Relaxed structures from a DFT study of these cases:
- Zn in place of one Mo atom 1.2 Å below the Si-terminated hexagonal MoSi2(10-11) surface
- Zn in place of one Mo atom 1.7 Å below the Si-terminated hexagonal MoSi2(10-11) surface
- Zn in place of one Mo atom 2.4 Å below the Si-terminated hexagonal MoSi2(10-11) surface
- Zn in place of one Mo atom 4.6 Å below the Si-terminated hexagonal MoSi2(10-11) surface

They can include metastable forms, forms that only their symmetry keeps from distorting, and reference structures, such as a clean host or a free molecule. Many lattices were held, and may come from another functional. Learned potentials proposed many of the starting structures, and made any amorphous part.

A slab (17 Mo, 40 Si and 1 Zn atoms), relaxed in rev-vdW-DF2 with the first 18 atoms held:
58
Lattice="8.0505 0 0 -2.6412 8.8361 0 0 0 23.8" pbc="T T F"
Si 4.406 2.539 5.5
Si 6.859 3.272 5.518
Si 3.085 6.957 5.5
Si 5.538 7.69 5.518
Si 1.932 0.578 6.096
Si 0.611 4.996 6.096
Mo 4.406 0.114 6.648
Si 6.879 0.835 6.639
Mo 3.085 4.532 6.648
Si 5.559 5.253 6.639
Mo 0.622 2.592 7.217
Mo -0.699 7.01 7.217
Si 3.085 2.107 7.795
Mo 5.548 2.862 7.786
Si 1.764 6.525 7.795
Mo 4.228 7.28 7.786
Si 0.632 0.189 8.338
Si -0.689 4.607 8.338
Si 5.502 0.479 8.892
Si 1.745 4.175 8.874
Si 4.179 4.901 8.893
Si 0.432 8.589 8.868
Si 7.316 2.181 9.502
Si 5.99 6.602 9.496
Si 2.888 6.864 10.046
Mo 1.733 1.722 10.084
Si 4.202 2.44 10.056
Mo 0.407 6.136 10.065
Mo 5.98 4.212 10.604
Mo 4.674 8.631 10.597
Mo 4.191 0.041 11.176
Si 0.386 3.703 11.217
Mo 2.86 4.469 11.194
Si -0.918 8.127 11.197
Si 5.98 1.78 11.711
Si 4.657 6.207 11.746
Si -0.966 5.768 12.322
Si 0.371 1.307 12.423
Si 2.813 2.136 12.412
Si 1.499 6.496 12.386
Si 4.623 3.841 12.995
Si 3.264 8.233 12.99
Mo -2.3 7.762 13.344
Mo 7.043 3.283 13.399
Si 1.493 4.022 13.519
Si 0.128 8.483 13.493
Mo 4.553 1.377 14.071
Mo 3.337 5.828 14.096
Mo 0.122 6.041 14.532
Si 7.063 0.994 14.599
Si 5.789 5.29 14.852
Si 3.388 3.489 15.234
Si 1.872 7.808 15.173
Zn 1.99 1.452 15.656
Si 4.543 7.658 15.718
Si 5.884 2.982 15.78
Si 0.227 3.588 15.791
Si -1.155 7.839 15.799

A slab (17 Mo, 40 Si and 1 Zn atoms), relaxed in rev-vdW-DF2 with the first 18 atoms held:
58
Lattice="8.0505 0 0 -2.6412 8.8361 0 0 0 23.8" pbc="T T F"
Si 4.406 2.539 5.5
Si 6.859 3.272 5.518
Si 3.085 6.957 5.5
Si 5.538 7.69 5.518
Si 1.932 0.578 6.096
Si 0.611 4.996 6.096
Mo 4.406 0.114 6.648
Si 6.879 0.835 6.639
Mo 3.085 4.532 6.648
Si 5.559 5.253 6.639
Mo 0.622 2.592 7.217
Mo -0.699 7.01 7.217
Si 3.085 2.107 7.795
Mo 5.548 2.862 7.786
Si 1.764 6.525 7.795
Mo 4.228 7.28 7.786
Si 0.632 0.189 8.338
Si -0.689 4.607 8.338
Si 5.496 0.472 8.9
Si 1.743 4.175 8.859
Si 4.182 4.889 8.891
Si 0.423 8.592 8.862
Si 7.3 2.173 9.511
Si 5.982 6.606 9.512
Si 2.887 6.859 10.035
Mo 1.717 1.716 10.083
Si 4.211 2.439 10.058
Mo 0.396 6.13 10.059
Mo 4.671 8.631 10.626
Mo 5.977 4.21 10.653
Mo 4.174 0.044 11.137
Mo 2.848 4.442 11.14
Si 0.364 3.701 11.198
Si -0.916 8.12 11.228
Si 6.009 1.783 11.776
Si 4.632 6.198 11.762
Si -0.978 5.756 12.348
Si 1.444 6.545 12.345
Si 2.864 2.098 12.402
Si 0.415 1.316 12.464
Si 3.265 8.172 12.924
Si 4.632 3.813 13.018
Si 1.543 3.994 13.369
Mo -2.299 7.765 13.411
Mo -0.929 3.302 13.556
Si 0.105 8.542 13.573
Mo 3.237 5.795 13.946
Mo 4.679 1.313 13.963
Mo 0.138 6.105 14.524
Si 7.133 0.854 14.584
Si 5.712 5.309 14.907
Si 1.956 7.827 15.119
Zn 3.03 2.935 15.296
Si 5.5 3.055 15.711
Si 0.915 4.085 15.721
Si 4.383 7.331 15.675
Si -1.337 7.423 16.036
Si -0.437 2.288 16.344

A slab (17 Mo, 40 Si and 1 Zn atoms), relaxed in rev-vdW-DF2 with the first 18 atoms held:
58
Lattice="8.0505 0 0 -2.6412 8.8361 0 0 0 23.8" pbc="T T F"
Si 4.406 2.539 5.5
Si 6.859 3.272 5.518
Si 3.085 6.957 5.5
Si 5.538 7.69 5.518
Si 1.932 0.578 6.096
Si 0.611 4.996 6.096
Mo 4.406 0.114 6.648
Si 6.879 0.835 6.639
Mo 3.085 4.532 6.648
Si 5.559 5.253 6.639
Mo 0.622 2.592 7.217
Mo -0.699 7.01 7.217
Si 3.085 2.107 7.795
Mo 5.548 2.862 7.786
Si 1.764 6.525 7.795
Mo 4.228 7.28 7.786
Si 0.632 0.189 8.338
Si -0.689 4.607 8.338
Si 5.502 0.479 8.886
Si 1.749 4.169 8.875
Si 4.177 4.903 8.892
Si 0.427 8.591 8.875
Si 7.309 2.183 9.504
Si 5.978 6.595 9.51
Si 2.887 6.857 10.05
Mo 1.732 1.715 10.075
Si 4.209 2.436 10.05
Mo 0.413 6.141 10.069
Mo 5.973 4.206 10.59
Mo 4.65 8.636 10.633
Mo 4.194 0.042 11.196
Si 0.39 3.711 11.213
Mo 2.851 4.482 11.2
Si -0.923 8.112 11.194
Si 5.947 1.792 11.756
Si 4.641 6.188 11.766
Si 0.328 1.373 12.333
Si -0.964 5.761 12.319
Si 2.811 2.105 12.383
Si 1.582 6.428 12.414
Si 3.305 8.231 13.012
Si 4.507 3.887 13.128
Mo 7.029 3.352 13.365
Mo -2.281 7.725 13.395
Si 0.158 8.484 13.445
Si 1.504 4.111 13.534
Mo 4.643 1.397 14.072
Mo 1.413 1.684 14.543
Mo 0.17 6.083 14.536
Si 7.093 0.812 14.828
Si 5.809 5.481 14.834
Si 3.216 3.273 15.384
Si 1.567 8.062 15.365
Zn 2.73 5.714 15.582
Si 5.797 3.164 15.732
Si 0.119 3.645 15.704
Si -1.151 8.154 15.744
Si 4.639 7.417 15.918

A slab (17 Mo, 40 Si and 1 Zn atoms), relaxed in rev-vdW-DF2 with the first 18 atoms held:
58
Lattice="8.0505 0 0 -2.6412 8.8361 0 0 0 23.8" pbc="T T F"
Si 4.406 2.539 5.5
Si 6.859 3.272 5.518
Si 3.085 6.957 5.5
Si 5.538 7.69 5.518
Si 1.932 0.578 6.096
Si 0.611 4.996 6.096
Mo 4.406 0.114 6.648
Si 6.879 0.835 6.639
Mo 3.085 4.532 6.648
Si 5.559 5.253 6.639
Mo 0.622 2.592 7.217
Mo -0.699 7.01 7.217
Si 3.085 2.107 7.795
Mo 5.548 2.862 7.786
Si 1.764 6.525 7.795
Mo 4.228 7.28 7.786
Si 0.632 0.189 8.338
Si -0.689 4.607 8.338
Si 1.756 4.183 8.848
Si 5.497 0.465 8.892
Si 4.195 4.886 8.894
Si 0.426 8.592 8.863
Si 7.297 2.17 9.497
Si 5.983 6.611 9.514
Si 4.205 2.437 10.041
Si 2.898 6.862 10.046
Mo 1.72 1.713 10.077
Mo 0.398 6.131 10.067
Mo 4.657 8.63 10.64
Mo 5.988 4.202 10.705
Si 0.44 3.717 11.1
Mo 4.191 0.024 11.173
Mo 2.852 4.469 11.166
Si -0.906 8.138 11.213
Si 5.92 1.767 11.79
Si 4.662 6.18 11.775
Si 0.397 1.301 12.336
Si -0.933 5.857 12.328
Si 2.828 2.082 12.364
Si 1.544 6.512 12.385
Si 4.603 3.802 12.946
Si 3.327 8.266 13.013
Zn -0.852 3.422 13.342
Mo -2.271 7.742 13.404
Si 0.215 8.48 13.523
Si 1.624 4.095 13.554
Mo 4.665 1.382 14.012
Mo 3.397 5.795 14.023
Mo 1.481 1.66 14.523
Mo 0.187 6.057 14.529
Si 7.155 0.794 14.9
Si 5.793 5.594 15.086
Si 3.327 3.36 15.198
Si 1.994 7.739 15.166
Si 5.912 3.09 15.566
Si 0.231 3.633 15.66
Si -1.095 8.047 15.751
Si 4.496 7.458 15.876

A slab (17 Mo, 40 Si and 1 Zn atoms), relaxed in rev-vdW-DF2 with the first 18 atoms held:
58
Lattice="8.0505 0 0 -2.6412 8.8361 0 0 0 23.8" pbc="T T F"
Si 4.406 2.539 5.5
Si 6.859 3.272 5.518
Si 3.085 6.957 5.5
Si 5.538 7.69 5.518
Si 1.932 0.578 6.096
Si 0.611 4.996 6.096
Mo 4.406 0.114 6.648
Si 6.879 0.835 6.639
Mo 3.085 4.532 6.648
Si 5.559 5.253 6.639
Mo 0.622 2.592 7.217
Mo -0.699 7.01 7.217
Si 3.085 2.107 7.795
Mo 5.548 2.862 7.786
Si 1.764 6.525 7.795
Mo 4.228 7.28 7.786
Si 0.632 0.189 8.338
Si -0.689 4.607 8.338
Si 5.501 0.474 8.897
Si 1.742 4.173 8.876
Si 4.183 4.889 8.893
Si 0.428 8.593 8.869
Si 7.302 2.177 9.491
Si 5.984 6.614 9.515
Si 4.224 2.42 10.049
Si 2.895 6.864 10.042
Mo 1.725 1.718 10.078
Mo 0.401 6.134 10.062
Mo 4.665 8.631 10.63
Mo 5.962 4.208 10.663
Mo 4.203 0.031 11.171
Si 0.367 3.689 11.206
Mo 2.849 4.469 11.175
Si -0.913 8.123 11.223
Si 4.662 6.181 11.755
Si 5.97 1.839 11.864
Si 0.351 1.393 12.343
Si 2.822 2.099 12.361
Si -0.958 5.734 12.367
Si 1.514 6.497 12.365
Si 4.691 3.779 12.932
Si 3.299 8.237 12.976
Mo -2.284 7.742 13.392
Si 1.473 4.067 13.481
Si 0.192 8.456 13.493
Mo 4.599 1.339 13.999
Mo 3.373 5.761 14.026
Mo 1.461 1.64 14.516
Mo 0.183 6.052 14.542
Si 7.092 0.892 14.7
Si 5.726 5.677 14.931
Si 3.278 3.337 15.109
Si 1.959 7.741 15.149
Si 0.339 3.547 15.562
Si -1.113 8.071 15.75
Zn 5.736 2.948 15.782
Si 4.489 7.588 15.839
Si -1.121 4.851 16.848

A slab (17 Mo, 40 Si and 1 Zn atoms), relaxed in rev-vdW-DF2 with the first 18 atoms held:
58
Lattice="8.0505 0 0 -2.6412 8.8361 0 0 0 23.8" pbc="T T F"
Si 4.406 2.539 5.5
Si 6.859 3.272 5.518
Si 3.085 6.957 5.5
Si 5.538 7.69 5.518
Si 1.932 0.578 6.096
Si 0.611 4.996 6.096
Mo 4.406 0.114 6.648
Si 6.879 0.835 6.639
Mo 3.085 4.532 6.648
Si 5.559 5.253 6.639
Mo 0.622 2.592 7.217
Mo -0.699 7.01 7.217
Si 3.085 2.107 7.795
Mo 5.548 2.862 7.786
Si 1.764 6.525 7.795
Mo 4.228 7.28 7.786
Si 0.632 0.189 8.338
Si -0.689 4.607 8.338
Si 5.507 0.458 8.887
Si 1.721 4.148 8.862
Si 4.233 4.925 8.859
Si 0.428 8.607 8.859
Si 7.317 2.169 9.497
Si 6.022 6.616 9.506
Si 4.267 2.387 10.009
Si 2.883 6.891 10.02
Mo 1.765 1.775 10.076
Mo 0.409 6.116 10.113
Mo 5.95 4.198 10.637
Mo 4.68 8.628 10.623
Mo 4.184 0.049 11.184
Si 0.353 3.751 11.173
Zn 2.872 4.424 11.217
Si -0.907 8.124 11.248
Si 5.982 1.803 11.755
Si 4.666 6.207 11.794
Si 0.37 1.358 12.34
Si 2.803 2.036 12.409
Si -0.946 5.775 12.368
Si 1.472 6.586 12.431
Si 4.724 3.872 13.034
Si 3.32 8.259 13.016
Mo -0.908 3.353 13.373
Mo -2.29 7.766 13.407
Si 0.195 8.503 13.581
Si 1.49 4.09 13.703
Mo 4.671 1.419 14.011
Mo 3.363 5.82 14.004
Mo 1.474 1.673 14.563
Mo 0.165 6.113 14.589
Si 7.126 0.919 14.795
Si 5.813 5.419 14.868
Si 3.343 3.336 15.165
Si 2.003 7.817 15.191
Si 5.866 3.081 15.716
Si 0.154 3.649 15.803
Si 4.509 7.47 15.779
Si -1.17 8.057 15.783
